Relaxed structures from a DFT study of these cases:
- an O vacancy near the interface of amorphous SiO2 on amorphous InGaZnO4
- an O vacancy with added 2 H near the interface of amorphous SiO2 on amorphous InGaZnO4

They can include metastable forms and reference structures, such as a clean host or a free molecule. Learned potentials proposed many of the starting structures, and made any amorphous part.

A periodic cell (Ga20H2In20O149Si35Zn20, charge +4), relaxed in r2SCAN:
246
Lattice="11 0 0 0 11 0 0 0 26.3236" pbc="T T T"
O 6.908 4.535 0.01
Si 9.312 10.093 0.104
O 7.626 9.967 0.177
O 4.713 10.256 0.224
O 6.737 1.893 0.431
O 9.735 0.558 0.544
O 1.571 7.466 0.546
O 4.67 3.757 0.607
Zn 0.484 5.788 0.55
Ga 6.292 0.157 0.745
Zn 8.838 2.174 0.652
O 2.189 2.497 0.766
In 5.436 5.797 0.928
O 2.041 10.381 0.871
O 9.572 6.016 0.991
O 6.64 7.493 1.195
O 10.019 9.052 1.168
In 8.645 7.571 1.885
Ga 0.959 8.769 1.865
Zn 3.064 3.874 1.976
In 1.948 1.015 2.23
O 9.102 3.262 2.22
O 1.131 4.762 2.183
O 6.12 10.811 2.533
Zn 4.675 9.388 2.615
O 4.357 5.421 2.711
O 2.797 8.459 2.828
Ga 10.773 3.645 2.857
O 0.023 7.541 3.106
O 6.046 2.865 3.211
O 0.772 10.23 3.247
O 0.489 2.031 3.328
O 3.563 10.945 3.346
O 3.184 2.559 3.494
Zn 7.905 2.554 3.516
Zn 3.745 7.004 3.746
O 8.208 8.557 3.671
Ga 5.612 4.544 3.804
Zn 0.912 5.978 3.823
Zn 7.504 10.316 3.844
O 7.082 5.656 3.933
In 5.106 1.2 4.024
Ga 2.345 9.8 4.139
O 8.607 0.886 4.232
O 5.202 8.254 4.271
O 10.471 4.602 4.484
In 10.717 0.62 4.666
In 10.015 8.267 4.793
Zn 6.905 7.432 4.854
O 2.475 6.187 4.979
Ga 2.639 2.216 5.223
O 6.303 10.887 5.326
In 8.511 4.982 5.36
O 1.78 0.597 5.494
O 4.848 4.603 5.492
O 7.428 3.195 5.569
O 2.708 9.055 5.742
O 8.657 6.988 5.88
O 10.126 10.004 5.859
O 4.334 1.848 5.952
Zn 5.109 9.308 5.953
Zn 10.99 3.755 6.237
O 0.231 7.166 6.154
In 8.043 1.221 6.332
O 10.224 1.955 6.265
Ga 3.238 5.02 6.31
O 1.983 3.567 6.38
Ga 1.969 7.554 6.507
Ga 5.781 3.533 6.724
O 6.258 7.957 7.003
O 9.58 4.801 7.301
In 2.179 10.566 7.318
O 3.007 6.392 7.511
Ga 10.003 6.705 7.493
O 6.311 1.893 7.568
O 4.356 10.131 7.572
Ga 4.742 0.945 7.666
O 6.701 4.888 7.741
Zn 10.086 9.917 7.81
O 8.003 10.713 7.924
O 4.163 3.97 7.964
Ga 7.519 8.882 7.975
Zn 10.619 1.793 8.22
O 1.659 8.725 8.218
Zn 5.685 6.558 8.348
O 9.231 8.219 8.299
O 3.024 1.309 8.409
O 8.746 2.213 8.415
O 0.455 0.096 8.472
Ga 2.572 3.096 8.501
Ga 8.109 3.968 8.591
O 0.33 6.258 8.832
O 0.752 3.286 8.936
Ga 7.277 1.165 9.265
In 2.194 7.077 9.412
O 5.423 0.533 9.598
O 4.312 7.456 9.597
Zn 5.205 3.975 9.745
Ga 10.8 4.733 9.671
O 6.828 8.802 9.705
In 4.812 9.483 9.732
O 6.882 3.057 9.892
O 8.954 4.957 9.926
Zn 1.087 9.83 10.047
O 3.362 3.213 10.341
O 6.073 5.772 10.471
O 10.284 10.131 10.692
O 3.023 10.236 10.73
H 3.137 5.842 10.834
O 8.058 0.566 10.923
In 3.748 1.212 10.851
In 8.4 9.281 10.982
H 0.978 2.136 11.113
Ga 7.825 5.716 11.223
O 1.434 8.128 11.155
O 0.564 4.996 11.343
O 9.715 2.613 11.415
Ga 4.729 6.7 11.39
Ga 10.091 0.79 11.521
Zn 2.467 4.41 11.54
O 1.058 1.338 11.658
O 8.783 7.211 11.708
In 7.633 2.571 11.84
O 5.548 2.08 12.053
O 4.768 8.459 12.072
In 0.24 6.897 12.407
Zn 10.588 3.857 12.642
O 7.454 4.545 12.604
In 2.717 9.042 12.75
O 7.543 9.388 12.922
O 3.48 1.01 13.018
O 4.495 5.695 13.047
O 9.791 0.022 13.245
O 2.338 4.249 13.427
O 2.179 6.953 13.447
Si 5.014 1.426 13.464
O 10.196 5.52 13.63
Zn 8.482 7.786 13.638
O 10.38 8.41 13.585
Ga 5.711 9.105 13.608
O 5.843 0.039 13.712
O 1.259 10.319 13.72
Zn 7.818 0.134 13.758
In 1.648 1.55 13.896
Si 3.034 5.639 13.927
O 8.134 2.031 13.97
In 5.907 4.312 14.016
Si 10.71 9.921 14.049
O 10.806 2.587 14.079
O 6.564 7.644 14.442
O 3.997 9.18 14.536
O 5.131 2.542 14.587
Si 9.397 2.5 14.92
Si 9.742 5.428 15.191
O 9.037 3.997 15.425
O 8.638 6.642 15.414
O 3.453 5.64 15.481
O 10.223 10.039 15.592
O 6.382 5.259 15.686
Si 6.987 6.713 15.724
O 2.155 1.901 15.812
O 0.008 5.623 16.138
Si 3.979 9.627 16.131
O 9.642 1.527 16.17
O 5.295 10.543 16.302
O 7.806 10.741 16.447
O 2.653 10.444 16.536
Si 9.409 10.99 16.626
O 4.371 3.688 16.99
Si 3.579 5.079 17.016
Si 2.416 0.972 17.096
O 6.633 7.431 17.109
O 4.165 8.38 17.115
Si 6.433 0.145 17.265
O 6.237 1.745 17.379
O 2.076 4.898 17.599
Si 0.559 5.459 17.65
Si 4.904 2.507 17.938
Si 5.221 7.459 17.933
O 3.71 1.405 17.976
O 4.459 6.043 17.982
O 1.149 1.026 18.087
O 9.882 10.74 18.132
O 0.552 6.946 18.288
O 10.575 4.488 18.493
O 6.404 10.498 18.744
Si 10.863 0.711 19.001
O 9.999 2.041 19.306
O 5.281 3.09 19.4
O 5.675 8.047 19.373
O 2.568 8.027 19.648
Si 1.1 7.338 19.748
Si 10.313 3.547 19.787
Si 5.8 9.582 19.931
O 4.27 9.937 20.34
O 0.337 0.01 20.36
O 3.089 4.051 20.439
O 0.109 8.387 20.477
O 1.231 5.993 20.626
O 0.635 3.458 20.703
Si 4.668 3.863 20.669
O 9.104 4.117 20.73
O 5.262 5.362 20.875
Si 3.283 8.783 20.9
Si 1.728 4.547 21.125
Si 0.572 9.717 21.29
O 6.653 9.754 21.288
O 2.12 9.533 21.737
O 4.036 7.65 21.797
O 4.931 3.02 22.024
Si 5.006 6.391 22.096
Si 8.806 3.951 22.309
O 6.47 6.95 22.472
O 7.513 3.032 22.565
O 10.738 9.902 22.641
O 1.903 4.662 22.727
Si 6.672 10.369 22.803
O 6.007 0.837 22.877
O 8.894 8.041 22.887
Si 6.069 2.435 22.999
O 10.135 3.378 23.037
O 8.543 5.391 23.099
O 8.247 10.596 23.149
Si 7.851 6.877 23.254
O 4.368 5.537 23.352
Si 9.401 9.504 23.402
Si 2.926 5.015 23.91
O 5.992 9.395 23.889
O 5.755 2.877 24.538
Si 10.59 3.389 24.588
O 2.989 3.657 24.82
O 2.358 6.288 24.771
O 0.756 2.312 24.862
O 7.584 6.937 24.873
O 9.732 9.508 24.985
O 2.84 9.056 25.123
O 3 0.876 25.211
O 10.905 4.898 25.174
O 9.173 3.141 25.39
Si 2.268 2.338 25.464
In 8.717 5.26 25.605
In 6.178 8.432 25.649
Si 2.767 7.533 25.723
Si 3.132 10.428 25.965
Si 5.959 3.206 26.099
O 4.325 7.253 26.199

A periodic cell (Ga20H2In20O149Si35Zn20), relaxed in r2SCAN:
246
Lattice="11 0 0 0 11 0 0 0 26.3236" pbc="T T T"
Si 9.328 10.096 0.092
O 4.736 10.314 0.127
O 7.634 9.993 0.154
O 9.774 0.572 0.405
O 6.733 1.913 0.392
O 1.569 7.495 0.513
Zn 8.854 2.165 0.616
O 4.648 3.767 0.58
Zn 0.493 5.8 0.55
Ga 6.298 0.18 0.734
O 2.167 2.52 0.735
O 2.073 10.433 0.831
In 5.429 5.822 0.951
O 9.599 6.046 0.997
O 6.683 7.488 1.164
O 10.019 9.069 1.172
In 8.683 7.575 1.94
Ga 0.938 8.764 1.889
Zn 3.041 3.896 1.981
In 1.945 1.034 2.217
O 9.09 3.289 2.16
O 1.128 4.776 2.167
O 6.116 10.821 2.505
O 4.33 5.427 2.699
Zn 4.679 9.397 2.652
Ga 10.747 3.652 2.823
O 2.736 8.475 2.815
O 10.978 7.541 3.105
O 6.045 2.883 3.172
O 0.76 10.259 3.207
O 0.484 2.05 3.306
O 3.566 10.956 3.316
O 3.185 2.564 3.469
Zn 7.912 2.55 3.469
Zn 3.708 7.022 3.731
O 8.196 8.561 3.701
Ga 5.612 4.554 3.787
Zn 0.876 5.978 3.838
Zn 7.488 10.326 3.847
O 7.072 5.683 3.898
In 5.103 1.227 4.017
Ga 2.325 9.844 4.13
O 8.609 0.886 4.207
O 5.173 8.253 4.224
O 10.45 4.61 4.452
In 10.699 0.635 4.646
In 10.004 8.266 4.831
Zn 6.878 7.443 4.857
O 2.455 6.188 4.965
Ga 2.619 2.23 5.201
In 8.496 4.985 5.328
O 6.267 10.909 5.312
O 1.785 0.593 5.452
O 4.844 4.615 5.471
O 7.4 3.204 5.564
O 2.729 9.07 5.71
O 4.315 1.877 5.948
O 8.661 6.98 5.909
Zn 5.082 9.35 5.915
O 10.198 10.002 5.874
O 10.217 1.953 6.247
Zn 10.959 3.748 6.214
O 0.254 7.128 6.155
In 8.034 1.22 6.318
O 1.946 3.585 6.335
Ga 3.217 5.005 6.279
Ga 1.994 7.574 6.492
Ga 5.763 3.514 6.7
O 6.221 7.964 6.918
O 9.547 4.787 7.3
In 2.152 10.575 7.304
O 3.186 6.455 7.448
Ga 9.998 6.687 7.487
O 6.293 1.881 7.566
O 4.33 10.128 7.588
Ga 4.727 0.939 7.662
O 6.607 4.876 7.78
Zn 10.049 9.93 7.827
O 4.109 3.985 7.939
O 7.997 10.678 7.912
Ga 7.493 8.827 7.95
Zn 5.346 6.57 8.059
Zn 10.61 1.784 8.206
O 1.667 8.693 8.16
O 9.222 8.196 8.322
O 3.025 1.312 8.427
O 8.724 2.202 8.405
O 0.456 0.081 8.482
Ga 2.566 3.095 8.544
Ga 8.09 3.974 8.569
O 0.368 6.203 8.8
O 0.745 3.254 8.963
Ga 7.282 1.161 9.262
In 2.184 7.092 9.397
O 5.443 0.523 9.614
O 4.287 7.432 9.609
Zn 5.245 4.071 9.669
Ga 10.798 4.705 9.677
O 6.809 8.779 9.682
In 4.803 9.47 9.723
O 6.873 3.058 9.888
O 8.949 4.948 9.924
Zn 1.113 9.883 10.065
O 3.384 3.236 10.353
O 6.064 5.726 10.601
O 10.291 10.108 10.71
O 3.039 10.247 10.765
O 8.066 0.576 10.949
In 3.804 1.232 10.856
In 8.417 9.235 10.906
H 3.182 5.869 10.989
H 1.005 2.102 11.117
O 1.432 8.121 11.147
Ga 7.832 5.714 11.232
O 0.581 4.997 11.343
O 9.736 2.614 11.404
Ga 4.709 6.67 11.417
Ga 10.083 0.779 11.501
Zn 2.478 4.406 11.561
O 1.053 1.316 11.684
O 8.853 7.18 11.708
In 7.656 2.605 11.809
O 5.574 2.13 12.106
O 4.756 8.43 12.09
In 0.216 6.903 12.377
Zn 10.6 3.845 12.635
O 7.533 4.551 12.655
In 2.717 9.03 12.734
O 7.522 9.357 12.828
O 3.497 1.044 13.033
O 4.519 5.715 13.153
O 9.825 0.029 13.254
Si 5.031 1.436 13.494
O 2.356 4.253 13.458
O 2.167 6.951 13.467
Zn 7.82 0.144 13.556
O 10.222 5.505 13.643
Zn 8.485 7.81 13.61
O 10.389 8.402 13.619
Ga 5.727 9.109 13.58
O 5.844 0.035 13.703
O 1.278 10.303 13.758
In 1.65 1.542 13.891
O 8.142 2.026 13.958
In 5.93 4.282 13.987
Si 3.035 5.651 13.958
O 10.816 2.589 14.101
Si 10.72 9.919 14.054
O 6.607 7.715 14.511
O 4.01 9.178 14.545
O 5.162 2.528 14.642
Si 9.396 2.483 14.908
Si 9.746 5.404 15.184
O 9.043 3.978 15.446
O 8.653 6.613 15.438
O 3.385 5.674 15.538
O 10.226 10.031 15.604
O 6.356 5.273 15.662
Si 7.005 6.706 15.727
O 2.164 1.864 15.807
O 0.02 5.593 16.138
Si 3.999 9.622 16.125
O 9.623 1.519 16.18
O 5.292 10.569 16.313
O 7.812 10.711 16.527
O 2.67 10.405 16.587
Si 9.41 10.981 16.629
O 4.355 3.701 17.011
Si 3.567 5.093 17.043
Si 2.429 0.955 17.083
O 4.225 8.373 17.108
O 6.681 7.366 17.16
Si 6.431 0.153 17.275
O 6.25 1.758 17.388
Si 0.551 5.447 17.648
O 2.074 4.907 17.665
Si 4.901 2.503 17.926
Si 5.253 7.445 17.939
O 3.721 1.397 17.978
O 4.455 6.047 18.018
O 1.184 1.015 18.109
O 9.915 10.721 18.13
O 0.509 6.943 18.279
O 10.567 4.473 18.489
O 6.366 10.523 18.765
Si 10.896 0.688 18.995
O 10.02 2.013 19.308
O 5.284 3.081 19.395
O 5.683 8.052 19.385
O 2.537 8.04 19.619
Si 1.077 7.338 19.728
Si 10.319 3.522 19.776
Si 5.788 9.589 19.943
O 3.098 4.053 20.442
O 4.253 9.924 20.353
O 0.342 10.988 20.368
O 0.087 8.372 20.479
O 1.228 5.989 20.592
O 0.647 3.456 20.688
Si 4.676 3.848 20.665
O 9.097 4.082 20.698
O 5.286 5.34 20.869
Si 3.266 8.762 20.885
Si 1.731 4.553 21.112
Si 0.559 9.698 21.3
O 6.65 9.774 21.286
O 2.107 9.493 21.74
O 4.01 7.607 21.754
O 4.933 2.99 22.009
Si 5.009 6.377 22.081
Si 8.801 3.949 22.285
O 6.457 6.962 22.446
O 7.512 3.018 22.534
O 1.897 4.699 22.706
O 10.737 9.88 22.653
O 8.875 8.043 22.84
Si 6.681 10.359 22.817
O 6.015 0.831 22.9
Si 6.073 2.43 23.004
O 10.139 3.405 23.006
O 8.525 5.404 22.998
O 8.259 10.597 23.141
Si 7.845 6.871 23.228
O 4.369 5.52 23.325
Si 9.39 9.485 23.409
Si 2.914 5.046 23.902
O 6.007 9.361 23.869
O 5.749 2.909 24.519
Si 10.566 3.435 24.577
O 2.377 6.35 24.719
O 0.735 2.347 24.825
O 2.966 3.688 24.795
O 7.593 6.918 24.838
O 9.711 9.428 24.982
O 2.984 0.916 25.148
O 2.846 9.093 25.091
O 10.914 4.93 25.152
O 9.134 3.178 25.334
Si 2.241 2.366 25.443
In 8.72 5.272 25.667
Si 2.772 7.576 25.711
In 6.206 8.451 25.662
Si 3.146 10.475 25.928
Si 5.945 3.229 26.094
O 4.325 7.28 26.188
O 6.88 4.564 26.312

A periodic cell (Ga20H2In20O149Si35Zn20), relaxed in r2SCAN:
246
Lattice="11 0 0 0 11 0 0 0 26.3236" pbc="T T T"
Si 9.316 10.085 0.099
O 4.762 10.319 0.06
O 7.624 9.986 0.175
O 9.776 0.562 0.38
O 6.739 1.911 0.422
O 1.559 7.506 0.514
Zn 8.867 2.157 0.608
O 4.647 3.759 0.588
Zn 0.479 5.807 0.552
Ga 6.288 0.176 0.739
O 2.174 2.522 0.743
O 2.119 10.445 0.838
In 5.406 5.816 0.939
O 9.583 6.059 0.981
O 6.652 7.485 1.151
O 10.005 9.07 1.19
In 8.644 7.574 1.914
Ga 0.928 8.756 1.903
Zn 3.026 3.899 1.99
O 9.086 3.306 2.135
In 1.958 1.029 2.225
O 1.113 4.78 2.17
O 6.081 10.807 2.508
O 4.31 5.438 2.701
Zn 4.665 9.39 2.716
Ga 10.734 3.654 2.827
O 2.739 8.476 2.834
O 10.976 7.535 3.112
O 6.013 2.888 3.17
O 0.758 10.263 3.189
O 0.481 2.052 3.291
Zn 7.883 2.57 3.42
O 3.557 10.948 3.382
O 3.175 2.56 3.477
O 8.147 8.549 3.677
Ga 5.583 4.558 3.795
Zn 0.853 5.965 3.846
Zn 3.691 7.022 3.764
Zn 7.509 10.342 3.81
O 7.05 5.67 3.907
In 5.1 1.233 4.043
O 8.596 0.92 4.147
Ga 2.293 9.833 4.159
O 5.146 8.261 4.309
O 10.428 4.593 4.465
In 10.671 0.65 4.621
In 9.942 8.242 4.807
Zn 6.857 7.43 4.883
O 2.429 6.187 4.981
Ga 2.603 2.209 5.203
O 6.316 10.934 5.301
O 1.748 0.583 5.447
In 8.459 4.957 5.355
O 4.816 4.626 5.481
O 7.341 3.181 5.568
O 2.578 9.024 5.746
O 10.075 10.016 5.793
O 8.601 6.962 5.905
O 4.29 1.88 5.973
Zn 5.164 9.403 5.959
O 10.172 1.944 6.246
Zn 10.94 3.736 6.241
O 0.151 7.127 6.153
In 7.999 1.227 6.292
Ga 3.195 5.007 6.285
O 1.943 3.558 6.352
Ga 1.87 7.525 6.526
Ga 5.717 3.508 6.721
O 6.269 7.994 6.992
O 9.538 4.788 7.302
In 2.128 10.547 7.294
O 2.817 6.292 7.539
Ga 9.923 6.703 7.505
O 4.287 10.173 7.538
O 6.242 1.862 7.598
Ga 4.639 0.969 7.745
O 6.701 4.883 7.691
Zn 10.002 9.966 7.725
O 7.954 10.733 7.917
O 4.147 3.963 7.952
Ga 7.482 8.918 8.014
Zn 10.566 1.777 8.231
H 4.109 8.145 8.213
O 1.654 8.678 8.244
O 9.206 8.258 8.31
O 0.408 0.062 8.418
O 2.895 1.34 8.443
O 8.687 2.208 8.424
Zn 5.865 6.531 8.351
Ga 2.511 3.156 8.469
Ga 8.082 3.962 8.567
O 0.686 3.327 8.864
O 0.228 6.303 8.879
O 4.33 7.739 9.069
Ga 7.184 1.193 9.248
In 2.15 7.005 9.451
O 5.233 0.641 9.693
Ga 10.749 4.734 9.654
Zn 5.114 3.922 9.793
O 6.873 8.843 9.783
O 6.823 3.117 9.88
O 8.907 4.956 9.918
In 4.913 9.577 10.025
Zn 1.03 9.721 9.957
O 3.298 3.3 10.333
O 6.062 5.906 10.483
In 3.295 1.2 10.819
H 3.363 6.121 10.827
O 2.953 10.142 10.81
O 10.409 10.327 10.813
O 7.82 0.562 10.908
In 8.503 9.459 10.967
Ga 7.849 5.796 11.217
O 1.397 8.071 11.155
O 0.508 4.987 11.345
O 9.751 2.576 11.388
Zn 1.978 3.754 11.641
Ga 4.73 6.524 11.629
Ga 10.572 0.952 11.689
In 7.699 2.576 11.744
O 8.907 7.245 11.691
O 1.309 1.738 11.818
O 4.789 8.371 12.02
O 5.681 2.461 12.338
In 0.186 6.888 12.376
Zn 10.385 3.892 12.645
O 7.599 4.579 12.583
In 2.677 8.989 12.746
O 7.617 9.393 12.905
O 3.555 1.073 12.982
O 4.524 5.492 13.163
O 9.918 0.112 13.301
O 2.213 6.798 13.383
O 5.887 0.053 13.532
Si 5.056 1.458 13.491
O 2.331 4.066 13.518
Ga 5.78 9.13 13.533
Zn 7.886 0.209 13.566
Zn 8.541 7.813 13.611
O 10.445 8.443 13.628
O 10.207 5.534 13.679
O 1.348 10.319 13.757
Si 3.024 5.487 13.934
In 1.803 1.81 13.98
O 8.141 2.087 14.013
In 6.04 4.045 13.98
O 10.798 2.651 14.108
Si 10.798 9.959 14.078
O 6.552 7.623 14.37
O 4.056 9.18 14.476
O 5.086 2.386 14.789
Si 9.415 2.518 14.958
Si 9.726 5.436 15.22
O 8.612 6.637 15.415
O 9.043 4.007 15.51
O 3.345 5.58 15.515
O 6.354 5.205 15.578
Si 6.945 6.662 15.627
O 10.301 10.055 15.63
O 2.064 1.959 15.952
Si 4.03 9.65 16.057
O 9.665 1.543 16.216
O 10.998 5.655 16.165
O 5.36 10.55 16.233
O 2.716 10.472 16.476
O 7.859 10.727 16.483
Si 9.455 10.995 16.635
Si 3.539 5.061 17.04
O 6.6 7.356 17.038
Si 2.442 0.955 17.126
O 4.358 3.692 17.068
O 4.185 8.413 17.068
Si 6.469 0.15 17.23
O 6.28 1.75 17.386
O 2.047 4.889 17.67
Si 0.539 5.468 17.667
Si 4.931 2.481 17.943
Si 5.211 7.46 17.875
O 3.764 1.36 17.991
O 4.403 6.073 17.975
O 9.915 10.719 18.149
O 1.251 0.884 18.213
O 0.527 6.961 18.299
O 10.541 4.505 18.504
O 6.399 10.5 18.71
Si 10.898 0.662 19.036
O 10.056 2.022 19.281
O 5.688 8.049 19.316
O 5.321 3.042 19.419
O 2.564 8.075 19.607
Si 1.121 7.345 19.739
Si 10.313 3.528 19.775
Si 5.821 9.576 19.896
O 4.296 9.937 20.326
O 3.1 3.966 20.442
O 0.248 10.982 20.448
O 0.131 8.354 20.521
O 1.318 5.986 20.576
O 0.636 3.474 20.69
Si 4.683 3.813 20.674
O 9.083 4.059 20.704
O 5.242 5.329 20.854
Si 3.298 8.793 20.87
Si 1.756 4.534 21.106
O 6.689 9.754 21.238
Si 0.577 9.689 21.341
O 4.033 7.63 21.739
O 2.148 9.544 21.721
O 4.951 2.984 22.033
Si 5.004 6.377 22.066
Si 8.806 3.933 22.295
O 6.471 6.931 22.405
O 7.527 2.996 22.559
O 1.912 4.689 22.7
O 10.8 9.805 22.728
O 8.884 8.014 22.836
Si 6.723 10.336 22.774
O 6.046 0.803 22.876
Si 6.089 2.401 23.016
O 10.154 3.4 23.007
O 8.526 5.385 23.013
O 8.305 10.575 23.09
Si 7.838 6.855 23.222
O 4.366 5.541 23.326
Si 9.406 9.448 23.416
O 6.062 9.327 23.824
Si 2.913 5.059 23.902
O 5.754 2.86 24.536
Si 10.572 3.437 24.58
O 2.359 6.366 24.706
O 0.743 2.355 24.833
O 2.968 3.709 24.809
O 7.567 6.908 24.828
O 9.67 9.386 24.999
O 2.99 0.932 25.139
O 2.836 9.104 25.081
O 10.912 4.933 25.155
O 9.136 3.176 25.328
Si 2.249 2.378 25.45
In 6.188 8.458 25.646
In 8.709 5.267 25.655
Si 2.757 7.588 25.703
Si 3.159 10.487 25.911
Si 5.947 3.216 26.105
O 4.309 7.282 26.174
O 6.871 4.56 26.305

A periodic cell (Ga20H2In20O149Si35Zn20, charge +1, net moment 1 μB), relaxed in r2SCAN:
246
Lattice="11 0 0 0 11 0 0 0 26.3236" pbc="T T T"
O 6.883 4.556 0.019
Si 9.295 10.096 0.116
O 4.725 10.311 0.112
O 7.605 9.988 0.209
O 9.761 0.572 0.398
O 6.721 1.907 0.42
Zn 0.465 5.815 0.54
O 1.548 7.507 0.513
Zn 8.844 2.168 0.581
O 4.641 3.764 0.578
O 2.165 2.533 0.741
Ga 6.266 0.177 0.752
O 2.068 10.442 0.838
In 5.397 5.818 0.917
O 9.567 6.058 0.983
O 6.636 7.489 1.149
O 9.995 9.084 1.206
In 8.63 7.584 1.898
Ga 0.911 8.772 1.879
Zn 3.016 3.902 1.979
O 9.067 3.284 2.142
In 1.924 1.042 2.215
O 1.093 4.778 2.162
O 6.065 10.813 2.526
O 4.308 5.429 2.686
Zn 4.642 9.398 2.68
Ga 10.717 3.651 2.813
O 2.736 8.483 2.816
O 10.974 7.547 3.104
O 6.004 2.861 3.181
O 0.737 10.261 3.202
O 0.456 2.05 3.3
Zn 7.873 2.534 3.418
O 3.529 10.968 3.351
O 3.152 2.583 3.488
Zn 3.687 7.018 3.724
O 8.142 8.546 3.672
Ga 5.571 4.537 3.778
Zn 0.841 5.973 3.821
Zn 7.456 10.316 3.848
O 7.034 5.654 3.896
In 5.076 1.216 4.052
Ga 2.288 9.837 4.132
O 8.555 0.892 4.194
O 5.141 8.25 4.276
O 10.413 4.601 4.449
In 10.647 0.637 4.624
In 9.945 8.252 4.795
O 2.422 6.187 4.947
Zn 6.844 7.419 4.851
Ga 2.585 2.22 5.206
In 8.446 4.953 5.333
O 6.249 10.897 5.335
O 1.726 0.6 5.455
O 4.809 4.605 5.467
O 7.336 3.184 5.582
O 2.653 9.059 5.719
O 10.088 10.003 5.821
O 8.6 6.958 5.874
O 4.266 1.861 5.975
Zn 5.07 9.332 5.97
O 0.182 7.131 6.124
O 10.159 1.963 6.22
Zn 10.927 3.747 6.203
In 7.968 1.216 6.319
Ga 3.199 5.033 6.259
O 1.934 3.583 6.373
Ga 1.911 7.557 6.484
Ga 5.725 3.528 6.727
O 6.189 7.955 6.999
O 9.521 4.781 7.286
In 2.097 10.555 7.281
O 3.001 6.406 7.467
Ga 9.942 6.684 7.465
O 6.234 1.883 7.608
O 4.273 10.149 7.601
Ga 4.656 0.961 7.719
O 6.649 4.888 7.743
Zn 9.971 9.929 7.771
O 4.13 3.993 7.946
O 7.93 10.694 7.923
Ga 7.453 8.858 7.985
Zn 10.545 1.767 8.166
O 1.601 8.688 8.17
Zn 5.575 6.529 8.287
O 9.173 8.197 8.278
O 0.381 0.062 8.4
O 2.904 1.34 8.399
O 8.672 2.197 8.408
Ga 2.516 3.158 8.43
Ga 8.067 3.965 8.575
O 0.305 6.222 8.781
O 0.696 3.264 8.919
Ga 7.179 1.192 9.302
In 2.168 7.056 9.369
Ga 10.765 4.72 9.649
O 4.28 7.452 9.579
O 5.259 0.606 9.688
O 6.771 8.823 9.724
In 4.765 9.512 9.749
Zn 5.159 3.933 9.784
O 6.853 3.073 9.924
O 8.927 4.943 9.923
Zn 0.974 9.725 9.962
O 3.325 3.245 10.312
H 0.826 2.076 10.467
O 6.056 5.757 10.507
In 3.219 1.15 10.697
O 2.909 10.099 10.693
O 10.215 10.119 10.652
H 3.175 5.862 10.912
O 7.96 0.606 10.957
In 8.334 9.35 10.983
O 1.063 1.363 11.088
O 1.367 8.031 11.096
Ga 7.817 5.751 11.219
O 0.567 5 11.311
O 9.786 2.586 11.397
Ga 4.715 6.706 11.367
Ga 10.222 0.774 11.501
Zn 2.436 4.439 11.493
O 8.785 7.25 11.683
In 7.751 2.65 11.826
O 4.744 8.461 12.058
In 0.132 6.92 12.345
O 5.703 2.554 12.407
Zn 10.659 3.813 12.613
O 7.568 4.615 12.639
In 2.682 8.988 12.692
O 3.368 1.235 12.838
O 7.499 9.445 12.94
O 4.497 5.721 13.078
O 9.877 0.031 13.203
Si 4.896 1.526 13.407
O 2.157 6.954 13.443
O 5.757 0.164 13.536
O 2.364 4.292 13.453
Zn 7.821 0.228 13.61
O 10.269 5.484 13.617
Zn 8.447 7.827 13.622
O 10.326 8.399 13.59
Ga 5.707 9.151 13.567
O 1.321 10.164 13.664
In 5.855 4.189 13.872
Si 3.066 5.718 13.945
O 8.296 2.055 13.977
Si 10.778 9.91 14.004
O 0.033 2.593 14.072
In 2.218 2.347 14.332
O 6.537 7.62 14.395
O 4.047 9.23 14.52
O 4.579 2.537 14.641
Si 9.603 2.478 14.897
Si 9.777 5.419 15.158
O 8.604 6.558 15.36
O 9.204 3.951 15.457
O 6.337 5.155 15.547
O 3.415 5.646 15.514
Si 6.947 6.614 15.615
O 10.287 10.021 15.56
O 0.022 5.717 16.127
Si 4.066 9.719 16.088
O 9.821 1.518 16.164
O 5.414 10.602 16.234
O 1.944 2.074 16.266
O 2.775 10.582 16.501
O 7.905 10.814 16.471
Si 9.522 10.992 16.595
O 6.631 7.301 17.036
O 4.354 3.734 17.086
Si 3.564 5.125 17.061
O 4.243 8.479 17.094
Si 6.517 0.217 17.231
Si 2.473 0.981 17.304
O 6.295 1.823 17.334
O 2.058 4.965 17.634
Si 0.538 5.522 17.641
Si 5.26 7.5 17.885
Si 4.974 2.546 17.972
O 4.42 6.128 17.997
O 3.834 1.404 18.088
O 9.988 10.708 18.104
O 0.517 7.001 18.301
O 1.361 0.764 18.446
O 10.558 4.529 18.464
O 6.445 10.58 18.716
Si 10.895 0.637 19.083
O 10.089 2.034 19.219
O 5.763 8.104 19.305
O 5.407 3.13 19.42
O 2.568 8.119 19.59
Si 10.334 3.54 19.73
Si 1.14 7.364 19.737
Si 5.856 9.634 19.888
O 4.319 9.977 20.284
O 3.126 3.944 20.416
O 1.378 5.989 20.536
O 0.063 10.968 20.533
O 0.152 8.339 20.562
O 0.653 3.485 20.651
Si 4.711 3.859 20.674
O 9.106 4.062 20.67
Si 3.3 8.859 20.843
O 5.21 5.393 20.852
Si 1.783 4.531 21.074
O 6.701 9.799 21.245
Si 0.557 9.691 21.375
O 4.024 7.701 21.737
O 2.152 9.64 21.669
O 4.984 3.029 22.03
Si 4.981 6.437 22.067
Si 8.826 3.951 22.262
O 6.453 6.974 22.412
O 7.558 3.004 22.54
O 1.927 4.688 22.671
O 8.873 8.025 22.844
O 10.846 9.748 22.804
Si 6.75 10.37 22.782
O 6.067 0.834 22.889
Si 6.117 2.433 23.009
O 10.172 3.433 22.99
O 8.517 5.401 22.976
O 8.337 10.594 23.089
Si 7.828 6.864 23.209
O 4.351 5.59 23.326
Si 9.413 9.445 23.437
O 6.083 9.373 23.843
Si 2.906 5.069 23.888
O 5.78 2.903 24.527
Si 10.567 3.449 24.565
O 2.336 6.362 24.707
O 0.736 2.367 24.834
O 2.964 3.717 24.798
O 7.55 6.896 24.82
O 9.632 9.376 25.027
O 2.822 9.107 25.086
O 2.98 0.934 25.157
O 10.898 4.944 25.154
O 9.127 3.183 25.307
Si 2.244 2.389 25.444
In 8.702 5.273 25.641
In 6.188 8.459 25.637
Si 2.744 7.586 25.696
Si 3.132 10.486 25.923
Si 5.948 3.224 26.103
O 4.298 7.285 26.167
